Relaxed structures from a DFT study of the etch step (*Si)(*SiH)2SiH + HCl(g) → (*Si)(*SiH)SiHCl + *SiH2 (HCl breaking the Si-Si chain bond) on Si(110), with one H on each top Si atom

They can include metastable forms, forms that only their symmetry keeps from distorting, and reference structures, such as a clean host or a free molecule. Many lattices were held, and may come from another functional. Learned potentials proposed many of the starting structures, and made any amorphous part.

A slab (1 Cl, 25 H and 60 Si atoms), relaxed in r2SCAN+rVV10 with the first 24 atoms held:
86
Lattice="11.531 0 0 0 10.8715 0 0 0 25" pbc="T T F"
H 0 0.874 6
H 3.844 0.874 6
H 7.687 0.874 6
H 1.922 3.203 6
H 5.766 3.203 6
H 9.609 3.203 6
H 0 6.309 6
H 3.844 6.309 6
H 7.687 6.309 6
H 1.922 8.639 6
H 5.766 8.639 6
H 9.609 8.639 6
Si 0 0 7.214
Si 3.844 0 7.214
Si 7.687 0 7.214
Si 1.922 4.077 7.214
Si 5.766 4.077 7.214
Si 9.609 4.077 7.214
Si 0 5.436 7.214
Si 3.844 5.436 7.214
Si 7.687 5.436 7.214
Si 1.922 9.513 7.214
Si 5.766 9.513 7.214
Si 9.609 9.513 7.214
Si 0 1.36 9.126
Si 3.843 1.36 9.127
Si 7.687 1.36 9.127
Si 1.921 2.717 9.127
Si 5.765 2.717 9.126
Si 9.609 2.717 9.127
Si 0 6.796 9.127
Si 3.843 6.796 9.125
Si 7.687 6.797 9.124
Si 1.922 8.154 9.127
Si 5.765 8.154 9.127
Si 9.609 8.154 9.127
Si 0 0 11.044
Si 3.843 0.002 11.045
Si 7.686 0.001 11.045
Si 1.921 4.076 11.045
Si 5.764 4.078 11.043
Si 9.609 4.077 11.044
Si 0 5.435 11.044
Si 3.842 5.436 11.041
Si 7.687 5.434 11.038
Si 1.922 9.514 11.045
Si 5.764 9.515 11.044
Si 9.608 9.515 11.044
Si 7.685 6.801 12.95
Si 0 1.358 12.962
Si 3.844 1.36 12.965
Si 7.684 1.36 12.964
Si 1.921 2.718 12.964
Si 5.764 2.723 12.964
Si 9.609 2.715 12.961
Si 0 6.796 12.961
Si 3.841 6.793 12.958
Si 1.921 8.154 12.962
Si 5.761 8.155 12.961
Si 9.61 8.155 12.962
Si 7.69 5.418 14.845
Si 1.922 4.086 14.872
Si 5.758 4.09 14.878
Si 9.615 4.083 14.869
Si 0.002 5.429 14.871
Si 3.838 5.435 14.872
Si 1.92 9.52 14.872
Si 5.763 9.519 14.872
Si 9.606 9.521 14.871
Si 3.842 10.861 14.873
Si 7.684 10.862 14.872
Si 11.529 10.861 14.871
H 7.716 6.318 16.048
H 3.843 0.862 16.087
H 7.684 0.862 16.086
H 11.527 0.863 16.084
H 1.921 3.215 16.086
H 5.773 3.215 16.087
H 9.602 3.217 16.087
H 3.83 6.319 16.074
H 11.528 6.301 16.085
H 1.919 8.647 16.084
H 5.765 8.642 16.084
H 9.605 8.647 16.083
H 6.594 6.066 17.521
Cl 5.87 5.784 18.546

A slab (1 Cl, 25 H and 60 Si atoms), relaxed in r2SCAN+rVV10 with the first 24 atoms held:
86
Lattice="11.531 0 0 0 10.8715 0 0 0 25" pbc="T T F"
H 0 0.874 6
H 3.844 0.874 6
H 7.687 0.874 6
H 1.922 3.203 6
H 5.766 3.203 6
H 9.609 3.203 6
H 0 6.309 6
H 3.844 6.309 6
H 7.687 6.309 6
H 1.922 8.639 6
H 5.766 8.639 6
H 9.609 8.639 6
Si 0 0 7.214
Si 3.844 0 7.214
Si 7.687 0 7.214
Si 1.922 4.077 7.214
Si 5.766 4.077 7.214
Si 9.609 4.077 7.214
Si 0 5.436 7.214
Si 3.844 5.436 7.214
Si 7.687 5.436 7.214
Si 1.922 9.513 7.214
Si 5.766 9.513 7.214
Si 9.609 9.513 7.214
Si 0 1.359 9.126
Si 3.844 1.36 9.126
Si 7.687 1.36 9.126
Si 1.922 2.717 9.127
Si 5.766 2.718 9.127
Si 9.61 2.717 9.127
Si 0 6.796 9.127
Si 3.844 6.796 9.125
Si 7.688 6.796 9.125
Si 1.922 8.154 9.127
Si 5.766 8.153 9.126
Si 9.609 8.154 9.127
Si 0 -0.001 11.043
Si 3.845 0.001 11.045
Si 7.687 0.002 11.045
Si 1.921 4.077 11.044
Si 5.766 4.078 11.045
Si 9.61 4.077 11.044
Si 0 5.436 11.044
Si 3.843 5.435 11.039
Si 7.688 5.435 11.04
Si 1.923 9.514 11.044
Si 5.766 9.514 11.043
Si 9.609 9.514 11.045
Si 0 1.358 12.961
Si 3.846 1.364 12.962
Si 7.684 1.364 12.962
Si 1.921 2.717 12.962
Si 5.765 2.729 12.969
Si 9.61 2.717 12.962
Si 0 6.795 12.962
Si 3.841 6.793 12.956
Si 7.689 6.793 12.958
Si 5.765 8.149 12.957
Si 1.922 8.154 12.962
Si 9.609 8.154 12.963
Si 1.92 4.085 14.869
Si 5.765 4.097 14.884
Si 9.611 4.085 14.87
Si 0 5.427 14.871
Si 3.837 5.43 14.866
Si 7.693 5.43 14.868
Si 1.922 9.521 14.871
Si 5.766 9.53 14.856
Si 9.61 9.521 14.872
Si 0.001 10.863 14.871
Si 3.841 10.866 14.87
Si 7.691 10.866 14.87
H 0.001 0.864 16.084
H 3.85 0.862 16.086
H 7.682 0.863 16.086
H 1.924 3.214 16.084
H 5.764 3.218 16.092
H 9.608 3.214 16.084
H 0 6.299 16.084
H 3.811 6.32 16.065
H 7.717 6.318 16.069
H 1.927 8.651 16.086
H 5.765 8.658 16.076
H 9.606 8.651 16.087
H 5.748 7.255 17.499
Cl 5.745 6.452 18.501

A slab (1 Cl, 25 H and 60 Si atoms), relaxed in r2SCAN+rVV10 with the first 24 atoms held:
86
Lattice="11.531 0 0 0 10.8715 0 0 0 25" pbc="T T F"
H 0 0.874 6
H 3.844 0.874 6
H 7.687 0.874 6
H 1.922 3.203 6
H 5.766 3.203 6
H 9.609 3.203 6
H 0 6.309 6
H 3.844 6.309 6
H 7.687 6.309 6
H 1.922 8.639 6
H 5.766 8.639 6
H 9.609 8.639 6
Si 0 0 7.214
Si 3.844 0 7.214
Si 7.687 0 7.214
Si 1.922 4.077 7.214
Si 5.766 4.077 7.214
Si 9.609 4.077 7.214
Si 0 5.436 7.214
Si 3.844 5.436 7.214
Si 7.687 5.436 7.214
Si 1.922 9.513 7.214
Si 5.766 9.513 7.214
Si 9.609 9.513 7.214
Si 0 1.359 9.127
Si 3.844 1.36 9.126
Si 7.687 1.359 9.126
Si 1.922 2.717 9.127
Si 5.765 2.717 9.125
Si 9.609 2.716 9.125
Si 0 6.796 9.126
Si 3.844 6.796 9.126
Si 7.687 6.796 9.127
Si 1.922 8.153 9.127
Si 5.766 8.154 9.127
Si 9.609 8.154 9.127
Si 3.845 0 11.044
Si 7.687 0 11.044
Si 1.923 4.078 11.044
Si 5.765 4.078 11.041
Si 9.609 4.079 11.038
Si 0.001 5.436 11.042
Si 3.844 5.437 11.043
Si 7.687 5.436 11.044
Si 1.923 9.513 11.043
Si 5.766 9.512 11.046
Si 9.609 9.512 11.045
Si 0.001 10.87 11.044
Si 9.61 2.713 12.949
Si 0.003 1.358 12.961
Si 3.845 1.36 12.961
Si 7.685 1.361 12.961
Si 1.923 2.718 12.962
Si 5.765 2.721 12.958
Si 0.001 6.799 12.957
Si 3.845 6.795 12.963
Si 7.688 6.792 12.966
Si 1.924 8.155 12.962
Si 5.767 8.154 12.965
Si 9.608 8.153 12.965
Si 9.618 4.097 14.841
Si 1.925 4.086 14.871
Si 5.762 4.08 14.873
Si 0.009 5.436 14.866
Si 3.846 5.428 14.872
Si 7.683 5.423 14.879
Si 1.922 9.522 14.871
Si 5.766 9.525 14.873
Si 9.608 9.523 14.872
Si -0.001 10.863 14.871
Si 3.843 10.864 14.871
Si 7.688 10.866 14.872
H 9.653 3.197 16.044
H -0.001 0.866 16.083
H 3.838 0.866 16.083
H 7.687 0.87 16.085
H 1.914 3.217 16.086
H 5.756 3.197 16.077
H 3.843 6.303 16.083
H 7.698 6.292 16.093
H 11.527 6.306 16.081
H 1.921 8.649 16.084
H 5.767 8.653 16.087
H 9.606 8.652 16.087
H 8.518 3.314 17.483
Cl 7.825 3.435 18.561

A slab (1 Cl, 25 H and 60 Si atoms), relaxed in r2SCAN+rVV10 with the first 24 atoms held:
86
Lattice="11.531 0 0 0 10.8715 0 0 0 25" pbc="T T F"
H 0 0.874 6
H 3.844 0.874 6
H 7.687 0.874 6
H 1.922 3.203 6
H 5.766 3.203 6
H 9.609 3.203 6
H 0 6.309 6
H 3.844 6.309 6
H 7.687 6.309 6
H 1.922 8.639 6
H 5.766 8.639 6
H 9.609 8.639 6
Si 0 0 7.214
Si 3.844 0 7.214
Si 7.687 0 7.214
Si 1.922 4.077 7.214
Si 5.766 4.077 7.214
Si 9.609 4.077 7.214
Si 0 5.436 7.214
Si 3.844 5.436 7.214
Si 7.687 5.436 7.214
Si 1.922 9.513 7.214
Si 5.766 9.513 7.214
Si 9.609 9.513 7.214
Si 0.013 1.371 9.116
Si 3.846 1.362 9.128
Si 7.679 1.365 9.125
Si 1.93 2.724 9.125
Si 9.609 2.709 9.121
Si 3.845 6.788 9.135
Si 7.682 6.793 9.123
Si 11.528 6.791 9.122
Si 1.919 8.145 9.122
Si 5.762 8.152 9.124
Si 9.608 8.154 9.123
Si 5.765 2.729 9.151
Si 0.015 0.026 11.033
Si 7.671 0.011 11.042
Si 9.605 4.062 11.038
Si 7.696 5.43 11.038
Si 11.528 5.415 11.027
Si 1.915 9.5 11.038
Si 5.751 9.52 11.034
Si 9.621 9.569 10.998
Si 3.823 10.865 11.038
Si 1.925 4.064 11.055
Si 5.769 4.071 11.105
Si 3.846 5.421 11.056
Si 11.518 6.797 12.914
Si 7.761 6.888 12.867
Si 1.93 8.111 12.938
Si 5.785 8.148 12.935
Si 9.662 8.228 12.892
Si 3.822 1.31 12.985
Si 7.678 1.334 12.99
Si 11.523 1.37 12.967
Si 1.916 2.721 12.99
Si 5.749 2.676 13.028
Si 9.581 2.714 12.966
Si 3.873 6.77 12.975
Si 11.428 5.462 14.829
Si 1.896 9.451 14.847
Si 9.638 9.518 14.849
Si 1.802 4.136 14.875
Si 9.528 4.103 14.856
Si 3.741 5.444 14.917
Si 7.854 5.722 14.863
Si 5.784 9.468 14.865
Si 3.829 10.753 14.872
Si 7.698 10.821 14.887
Si 0.02 10.858 14.86
H 6.441 5.276 14.976
Si 5.114 3.56 15.136
H 4.084 2.561 15.515
H 11.431 6.338 16.04
H 8.09 6.64 16.011
H 9.672 8.613 16.036
H 0.048 0.843 16.084
H 7.707 0.805 16.107
H 1.768 3.289 16.104
H 9.535 3.281 16.1
H 3.796 6.306 16.134
H 1.857 8.579 16.06
H 5.791 8.57 16.059
H 3.792 0.645 16.15
Cl 6.339 3.359 16.811

A slab (1 Cl, 25 H and 60 Si atoms), relaxed in r2SCAN+rVV10 with the first 24 atoms held:
86
Lattice="11.531 0 0 0 10.8715 0 0 0 25" pbc="T T F"
H 0 0.874 6
H 3.844 0.874 6
H 7.687 0.874 6
H 1.922 3.203 6
H 5.766 3.203 6
H 9.609 3.203 6
H 0 6.31 6
H 3.844 6.31 6
H 7.687 6.31 6
H 1.922 8.639 6
H 5.766 8.639 6
H 9.609 8.639 6
Si 0 0 7.214
Si 3.844 0 7.214
Si 7.687 0 7.214
Si 1.922 4.077 7.214
Si 5.766 4.077 7.214
Si 9.609 4.077 7.214
Si 0 5.436 7.214
Si 3.844 5.436 7.214
Si 7.687 5.436 7.214
Si 1.922 9.513 7.214
Si 5.766 9.513 7.214
Si 9.609 9.513 7.214
Si 3.851 1.365 9.125
Si 7.686 1.362 9.128
Si 11.518 1.371 9.116
Si 1.922 2.71 9.121
Si 5.766 2.728 9.149
Si 9.601 2.723 9.126
Si 0.003 6.791 9.123
Si 3.848 6.794 9.123
Si 7.685 6.787 9.136
Si 9.611 8.145 9.123
Si 1.923 8.154 9.123
Si 5.77 8.153 9.124
Si 3.86 0.011 11.042
Si 11.517 0.026 11.034
Si 1.924 4.062 11.038
Si 0.002 5.416 11.028
Si 3.834 5.429 11.036
Si 5.78 9.519 11.034
Si 9.617 9.5 11.038
Si 1.911 9.568 10.999
Si 7.708 10.865 11.039
Si 5.762 4.071 11.102
Si 9.605 4.064 11.056
Si 7.684 5.422 11.057
Si 0.012 6.799 12.915
Si 3.773 6.882 12.868
Si 5.744 8.147 12.934
Si 9.6 8.113 12.938
Si 1.871 8.224 12.893
Si 3.852 1.334 12.99
Si 7.708 1.31 12.984
Si 0.006 1.371 12.967
Si 1.949 2.714 12.965
Si 5.781 2.676 13.023
Si 9.614 2.722 12.991
Si 7.657 6.771 12.976
Si 0.104 5.461 14.828
Si 1.892 9.518 14.848
Si 9.631 9.454 14.848
Si 2.005 4.104 14.853
Si 9.728 4.14 14.873
Si 7.789 5.449 14.92
Si 3.672 5.732 14.871
Si 5.744 9.466 14.864
Si 3.832 10.821 14.885
Si 7.696 10.754 14.873
Si 11.51 10.858 14.859
H 5.084 5.301 15.025
Si 6.429 3.556 15.128
H 7.468 2.562 15.496
H 0.101 6.337 16.039
H 3.4 6.662 16.003
H 1.855 8.622 16.04
H 3.821 0.803 16.107
H 11.486 0.843 16.083
H 1.993 3.284 16.098
H 9.761 3.294 16.104
H 7.738 6.307 16.139
H 5.736 8.568 16.059
H 9.67 8.583 16.061
H 7.73 0.644 16.153
Cl 5.207 3.34 16.803
